Relaxed structures: Fm-3m TiN(100) on I41/a SrAu2O4(101)

8 cells of TiN(100) on 2 of SrAu2O4(101), with [03-1] along [1-1-1]; the film is strained by +3.2% and −0.4% in the plane and −0.3% along its normal. The learned potential PET-MAD placed the film on the substrate, for up to three pairs of terminations. DFT then relaxed up to 6 Å on each side of the interface, with the rest of the substrate held and the rest of the film rigid, and the same atoms of each slab alone.

The interface (32 Au, 48 N, 64 O, 16 Sr and 48 Ti atoms), relaxed in r2SCAN+rVV10:
208
Lattice="3.0878 5.9623 0 -9.2634 5.9623 0 0 0 46.08" pbc="T T F"
Au -0.204 6.238 6.595
O 1.481 5.248 6.794
Sr 0.178 2.86 7.056
O -5.22 5.345 7.052
Sr -3.062 9.026 7.067
O -1.973 6.837 7.255
O -7.823 6.839 7.37
O -2.054 3.997 7.837
O -5.165 9.998 7.855
O -1.272 1.627 8.699
O -4.41 7.587 8.742
Au 1.691 5.58 8.79
Au -3.027 2.604 8.88
Au -4.602 5.591 8.852
Au -7.688 5.659 8.9
Au -1.635 5.652 8.904
Au -6.123 8.577 8.885
O 1.415 3.627 9.034
O -4.758 3.609 9.069
O -7.071 7.202 10.008
O -0.935 7.195 9.989
O -1.344 4.573 10.584
O -4.427 10.522 10.603
O 2.131 5.836 10.764
O -4.003 5.854 10.8
Sr 0.004 2.325 10.852
Sr -3.095 8.288 10.858
Au -3.086 4.236 11.527
Au -6.174 10.191 11.515
Sr -6.176 6.111 12.18
Sr 0 6.111 12.18
O -2.166 2.598 12.264
O -5.253 8.56 12.264
O -4.836 3.878 12.454
O 1.34 3.878 12.454
O -8.341 7.231 13.069
O -2.166 7.231 13.069
O -1.34 4.833 14.032
O -4.428 10.795 14.032
Au -1.544 2.838 14.162
Au -3.088 5.819 14.162
Au -7.72 8.801 14.162
Au -4.632 8.801 14.162
Au -1.544 8.801 14.162
Au -6.176 11.782 14.162
O -4.836 6.806 14.291
O 1.34 6.806 14.291
O -4.01 4.408 15.255
O 2.166 4.408 15.255
O -7.516 7.761 15.869
O -1.34 7.761 15.869
O -0.922 3.079 16.059
Sr -6.176 5.528 16.143
Sr 0 5.528 16.143
O -4.01 9.041 16.059
Au 0 1.456 16.803
Au -3.088 7.418 16.803
Sr -3.088 3.347 17.463
O -8.341 5.796 17.547
O -2.166 5.796 17.547
Sr -6.176 9.309 17.463
O -4.836 7.076 17.737
O 1.34 7.076 17.737
O -5.253 4.467 18.352
O 0.922 4.467 18.352
O -7.516 8.031 19.315
O -1.34 8.031 19.315
Au 0 3.055 19.445
Au -7.719 6.037 19.445
Au -4.632 6.037 19.445
Au -1.544 6.037 19.445
Au 1.544 6.037 19.445
Au -3.088 9.018 19.445
O -1.748 4.042 19.574
O -4.836 10.004 19.574
O -0.922 1.644 20.538
O -4.01 7.606 20.538
O -4.428 4.997 21.152
O 1.748 4.997 21.152
O -7.098 6.277 21.342
O -0.922 6.277 21.342
Sr -3.088 2.764 21.426
Sr -6.176 8.726 21.426
Au 0.042 4.602 22.125
Au -6.155 4.673 22.105
Sr 0.057 0.612 22.542
Sr -3.117 6.559 22.614
O -2.141 9.027 22.712
O 0.924 2.953 22.772
O -1.658 4.334 23.16
O -4.723 10.235 23.159
O -1.67 1.839 23.832
O -1.369 7.189 24.272
O -4.676 7.64 24.291
Au -4.456 3.167 24.603
O -4.489 5.152 24.609
O 2.156 5.45 24.609
Au 0.364 6.357 24.697
Au -1.327 3.515 24.939
Au -4.397 9.464 24.978
O -0.828 5.188 25.83
Au -7.167 9.819 25.781
Au -6.017 5.474 25.866
Sr 0.384 1.044 26.02
Sr -2.973 6.677 25.977
Au -3.483 2.396 26.887
O -4.186 8.688 27.026
O -1.032 2.816 27.05
O -7.355 5.657 27.317
O -7.295 8.513 27.273
O -4.289 5.484 27.435
O 1.838 5.905 27.368
Ti -1.135 2.772 28.816
Ti -4.252 8.662 28.765
Ti 1.869 5.689 29.017
Ti -7.307 8.606 29.002
Ti -7.359 5.62 29.072
Ti -4.272 5.671 29.107
N 0.366 1.222 29.324
N -5.844 4.132 29.337
N -2.647 4.175 29.335
N 0.329 4.178 29.307
N -5.789 7.158 29.337
N -2.715 7.172 29.278
N 0.318 7.168 29.312
N -5.797 10.11 29.31
Ti -1.175 5.656 29.402
Ti -1.247 8.655 29.352
Ti 0.365 1.19 31.32
Ti -5.811 7.172 31.345
Ti -5.798 10.115 31.332
N -1.161 2.676 31.386
Ti -2.711 4.148 31.378
Ti 0.381 4.13 31.377
Ti -5.843 4.181 31.389
N -7.362 5.667 31.352
N -4.272 5.661 31.392
N -1.171 5.673 31.351
N 1.922 5.66 31.384
Ti -2.784 7.172 31.396
Ti 0.439 7.191 31.367
N -7.346 8.637 31.363
N -4.277 8.643 31.401
N -1.183 8.639 31.356
Ti -1.173 5.644 33.444
Ti -1.174 8.655 33.449
N 0.372 1.188 33.488
Ti -1.159 2.675 33.509
N -5.815 4.168 33.501
N -2.714 4.169 33.499
N 0.379 4.166 33.494
Ti -7.347 5.652 33.488
Ti -4.267 5.662 33.496
Ti 1.919 5.658 33.494
N -5.809 7.146 33.492
N 0.377 7.146 33.485
N -2.727 7.15 33.497
Ti -7.353 8.646 33.492
Ti -4.274 8.637 33.508
N -5.807 10.131 33.485
Ti 0.37 1.185 35.603
N -1.171 2.675 35.577
Ti -5.806 4.167 35.603
Ti -2.718 4.167 35.603
Ti 0.37 4.167 35.603
N -7.347 5.656 35.577
N -4.259 5.656 35.577
N -1.171 5.656 35.577
N 1.917 5.656 35.577
Ti -5.806 7.148 35.603
Ti -2.718 7.148 35.603
Ti 0.37 7.148 35.603
N -7.347 8.637 35.577
N -4.259 8.637 35.577
N -1.171 8.637 35.577
Ti -5.806 10.129 35.603
N 0.373 1.184 37.695
Ti -1.173 2.674 37.675
N -5.803 4.165 37.695
N -2.715 4.165 37.695
N 0.373 4.165 37.695
Ti -7.349 5.656 37.675
Ti -4.261 5.656 37.675
Ti -1.173 5.656 37.675
Ti 1.915 5.656 37.675
N -5.803 7.146 37.695
N -2.715 7.146 37.695
N 0.373 7.146 37.695
Ti -7.349 8.637 37.675
Ti -4.261 8.637 37.675
Ti -1.173 8.637 37.675
N -5.803 10.128 37.695
Ti 0.373 1.183 39.662
Ti -5.803 4.165 39.662
Ti -2.715 4.165 39.662
Ti 0.373 4.165 39.662
Ti -5.803 7.146 39.662
Ti -2.715 7.146 39.662
Ti 0.373 7.146 39.662
Ti -5.803 10.127 39.662
N -1.169 2.676 39.829
N -7.344 5.657 39.829
N -4.257 5.657 39.829
N -1.169 5.657 39.829
N 1.919 5.657 39.829
N -7.344 8.638 39.829
N -4.257 8.638 39.829
N -1.169 8.638 39.829

The strained slab of Fm-3m TiN(100) alone (48 N and 48 Ti atoms), relaxed in r2SCAN+rVV10:
96
Lattice="3.0878 5.9623 0 -9.2634 5.9623 0 0 0 24" pbc="T T F"
N -5.494 3.764 6.718
N -2.406 3.764 6.718
N 0.682 3.764 6.718
N -8.582 6.745 6.718
N -5.494 6.745 6.718
N -2.406 6.745 6.718
N 0.682 6.745 6.718
N -5.494 9.726 6.718
Ti -0.862 2.273 6.878
Ti -7.038 5.254 6.878
Ti -3.95 5.254 6.878
Ti -0.863 5.254 6.879
Ti 2.225 5.254 6.878
Ti -7.038 8.236 6.878
Ti -3.95 8.236 6.878
Ti -0.863 8.236 6.878
N -0.862 2.274 8.841
N -7.038 5.255 8.841
N -3.95 5.255 8.841
N -0.862 5.255 8.841
N 2.225 5.255 8.841
N -7.038 8.236 8.841
N -3.95 8.236 8.841
N -0.862 8.236 8.841
Ti -5.494 3.764 8.875
Ti -2.406 3.764 8.875
Ti 0.681 3.764 8.875
Ti -8.582 6.745 8.875
Ti -5.494 6.746 8.875
Ti -2.407 6.746 8.875
Ti 0.682 6.746 8.875
Ti -5.494 9.726 8.875
Ti -0.862 2.273 10.927
Ti -7.038 5.255 10.927
Ti -3.95 5.255 10.927
Ti -0.862 5.255 10.927
Ti 2.226 5.255 10.927
Ti -7.038 8.236 10.927
Ti -3.95 8.236 10.927
Ti -0.862 8.236 10.927
N -5.494 3.764 10.976
N -2.406 3.764 10.976
N 0.682 3.764 10.976
N -8.582 6.745 10.976
N -5.494 6.745 10.976
N -2.406 6.745 10.976
N 0.682 6.745 10.976
N -5.494 9.727 10.976
N -0.861 2.273 13.039
N -7.036 5.255 13.039
N -3.948 5.255 13.039
N -0.861 5.255 13.039
N 2.227 5.255 13.039
N -7.036 8.236 13.039
N -3.949 8.236 13.039
N -0.861 8.236 13.039
Ti -5.495 3.765 13.065
Ti -2.408 3.765 13.065
Ti 0.68 3.765 13.065
Ti -8.583 6.746 13.065
Ti -5.495 6.746 13.065
Ti -2.408 6.746 13.065
Ti 0.68 6.746 13.065
Ti -5.495 9.727 13.065
Ti -0.862 2.273 15.137
Ti -7.038 5.254 15.137
Ti -3.95 5.254 15.137
Ti -0.862 5.254 15.137
Ti 2.226 5.254 15.137
Ti -7.038 8.235 15.137
Ti -3.95 8.235 15.137
Ti -0.862 8.235 15.137
N -5.492 3.764 15.157
N -2.404 3.764 15.157
N 0.684 3.764 15.157
N -8.58 6.745 15.157
N -5.492 6.745 15.157
N -2.404 6.745 15.157
N 0.684 6.745 15.157
N -5.492 9.726 15.157
Ti -5.492 3.763 17.124
Ti -2.404 3.763 17.124
Ti 0.684 3.763 17.124
Ti -8.58 6.744 17.124
Ti -5.492 6.744 17.124
Ti -2.404 6.744 17.124
Ti 0.684 6.744 17.124
Ti -5.492 9.725 17.124
N -0.858 2.274 17.291
N -7.034 5.255 17.291
N -3.946 5.255 17.291
N -0.858 5.255 17.291
N 2.23 5.255 17.291
N -7.034 8.236 17.291
N -3.946 8.236 17.291
N -0.858 8.236 17.291

The interface (32 Au, 48 N, 64 O, 16 Sr and 48 Ti atoms), relaxed in r2SCAN+rVV10:
208
Lattice="3.0878 5.9623 0 -9.2634 5.9623 0 0 0 48" pbc="T T F"
O -1.667 2.176 6.723
Au 0.185 7.117 7.675
Sr -0.228 3.134 8.406
O 0.806 5.412 8.475
Sr -2.964 8.915 8.587
O -1.572 6.807 8.69
O -5.962 5.654 8.792
O -5.105 9.943 9.222
O -2.201 4.137 9.328
O -1.31 1.669 10.247
O -4.364 7.644 10.229
Au -7.415 5.468 10.303
Au 1.575 5.617 10.32
Au -6.113 8.59 10.297
Au -3.051 2.688 10.415
O 1.389 3.607 10.379
Au -4.625 5.674 10.358
Au -1.518 5.695 10.378
O -4.814 3.677 10.53
O -7.012 7.152 11.378
O -0.888 7.237 11.496
O -1.327 4.585 12.066
O 2.165 5.828 12.227
O -3.896 5.874 12.246
O -4.507 10.593 12.153
Sr 0.043 2.313 12.337
Sr -3.081 8.313 12.404
Au -3.061 4.233 13.017
Au -6.208 10.18 13.017
Sr -6.176 6.111 13.676
Sr 0 6.111 13.676
O -2.166 2.598 13.76
O -5.253 8.56 13.76
O -4.836 3.878 13.95
O 1.34 3.878 13.95
O -8.341 7.231 14.564
O -2.166 7.231 14.564
O -1.34 4.833 15.527
O -4.428 10.795 15.527
Au -1.544 2.838 15.657
Au -3.088 5.819 15.657
Au -7.72 8.801 15.657
Au -4.632 8.801 15.657
Au -1.544 8.801 15.657
Au -6.176 11.782 15.657
O -4.836 6.806 15.787
O 1.34 6.806 15.787
O -4.01 4.408 16.75
O 2.166 4.408 16.75
O -7.516 7.761 17.364
O -1.34 7.761 17.364
O -0.922 3.079 17.555
Sr -6.176 5.528 17.638
Sr 0 5.528 17.638
O -4.01 9.041 17.555
Au 0 1.456 18.299
Au -3.088 7.418 18.299
Sr -3.088 3.347 18.959
O -8.341 5.796 19.043
O -2.166 5.796 19.043
Sr -6.176 9.309 18.959
O -4.836 7.076 19.233
O 1.34 7.076 19.233
O -5.253 4.467 19.847
O 0.922 4.467 19.847
O -7.516 8.031 20.81
O -1.34 8.031 20.81
Au 0 3.055 20.94
Au -7.719 6.037 20.94
Au -4.632 6.037 20.94
Au -1.544 6.037 20.94
Au 1.544 6.037 20.94
Au -3.088 9.018 20.94
O -1.748 4.042 21.07
O -4.836 10.004 21.07
O -0.922 1.644 22.033
O -4.01 7.606 22.033
O -4.428 4.997 22.647
O 1.748 4.997 22.647
O -7.098 6.277 22.838
O -0.922 6.277 22.838
Sr -3.088 2.764 22.921
Sr -6.176 8.726 22.921
Au -6.213 4.671 23.596
Au 0.002 4.654 23.587
Sr 0.052 0.538 24.2
Sr -3.185 6.564 24.175
O 0.982 3.05 24.429
O -1.802 4.322 24.447
O -2.16 9.025 24.389
O -4.884 10.301 24.404
O -2.146 1.659 25.018
O -5.273 7.616 25.343
O 1.68 5.249 26.021
Au -1.506 3.229 26.096
O -4.549 5.181 26.072
Au -0.066 6.234 26.07
O -1.827 7.196 26.211
Au -4.793 3.238 26.317
Au 1.511 3.294 26.355
Au -6.221 6.213 26.393
O -7.899 7.269 26.497
Au -4.665 9.125 26.555
O -0.991 4.822 27.142
O -7.129 4.801 27.593
O -0.907 2.207 27.712
Sr -3.087 5.844 27.82
Sr -6.163 11.815 27.865
Au 0.491 7.547 28.434
O 1.734 3.707 28.479
O -4.443 3.756 28.519
O -1.352 6.941 28.946
Ti 1.595 3.779 30.216
Ti -4.585 3.838 30.268
N 0.061 2.356 30.741
N -6.133 5.344 30.732
N -3.075 5.344 30.689
Ti -1.567 6.838 30.674
N -6.142 8.305 30.733
N -6.144 11.313 30.656
N 0.07 5.292 30.778
Ti 1.539 6.77 30.845
N -3.09 8.337 30.761
Ti -4.571 9.821 30.815
N -3.073 2.426 30.89
Ti -1.441 3.83 30.852
Ti -4.636 6.827 30.883
Ti -7.658 6.866 30.877
Ti 0.084 2.382 32.846
N -1.502 3.841 32.822
N 1.583 3.848 32.85
N -4.598 3.853 32.85
Ti -3.08 5.322 32.849
Ti 0.067 5.31 32.85
N -7.681 6.816 32.822
N -4.602 6.838 32.826
N -1.514 6.818 32.848
N 1.581 6.834 32.828
N -4.595 9.813 32.799
Ti -6.191 11.267 32.831
Ti -3.109 2.376 32.851
Ti -6.093 5.297 32.852
Ti -3.005 8.34 32.857
Ti -6.18 8.363 32.852
Ti -1.492 3.855 34.907
Ti -7.682 6.843 34.906
Ti -4.591 6.817 34.907
Ti 1.57 6.808 34.911
Ti -4.602 9.812 34.9
N -3.057 2.356 34.971
N 0.037 2.357 34.962
Ti -4.595 3.846 34.972
Ti 1.588 3.844 34.974
N -6.139 5.334 34.959
N -3.049 5.334 34.959
N 0.039 5.335 34.964
Ti -1.517 6.831 34.957
N -6.138 8.322 34.96
N -3.048 8.319 34.96
N -6.14 11.299 34.952
N -4.593 3.846 37.034
N -1.505 3.846 37.034
N 1.583 3.846 37.034
N -7.681 6.827 37.034
N -4.593 6.827 37.034
N -1.505 6.827 37.034
N 1.583 6.827 37.034
N -4.593 9.809 37.034
Ti -3.052 2.356 37.06
Ti 0.036 2.356 37.06
Ti -6.14 5.338 37.06
Ti -3.052 5.338 37.06
Ti 0.036 5.337 37.06
Ti -6.14 8.319 37.06
Ti -3.052 8.319 37.06
Ti -6.14 11.3 37.06
Ti -4.594 3.845 39.132
Ti -1.507 3.845 39.132
Ti 1.581 3.845 39.132
Ti -7.682 6.827 39.132
Ti -4.594 6.827 39.132
Ti -1.507 6.827 39.132
Ti 1.581 6.827 39.132
Ti -4.594 9.808 39.132
N -3.048 2.355 39.152
N 0.039 2.355 39.152
N -6.136 5.336 39.152
N -3.048 5.336 39.152
N 0.039 5.336 39.152
N -6.136 8.318 39.152
N -3.048 8.318 39.152
N -6.136 11.299 39.152
Ti -3.048 2.354 41.119
Ti 0.04 2.354 41.119
Ti -6.136 5.335 41.119
Ti -3.048 5.335 41.119
Ti 0.04 5.335 41.119
Ti -6.136 8.317 41.119
Ti -3.048 8.317 41.119
Ti -6.136 11.298 41.119
N -4.59 3.847 41.286
N -1.502 3.847 41.286
N 1.585 3.847 41.286
N -7.678 6.828 41.286
N -4.59 6.828 41.286
N -1.502 6.828 41.286
N 1.585 6.828 41.286
N -4.59 9.809 41.286
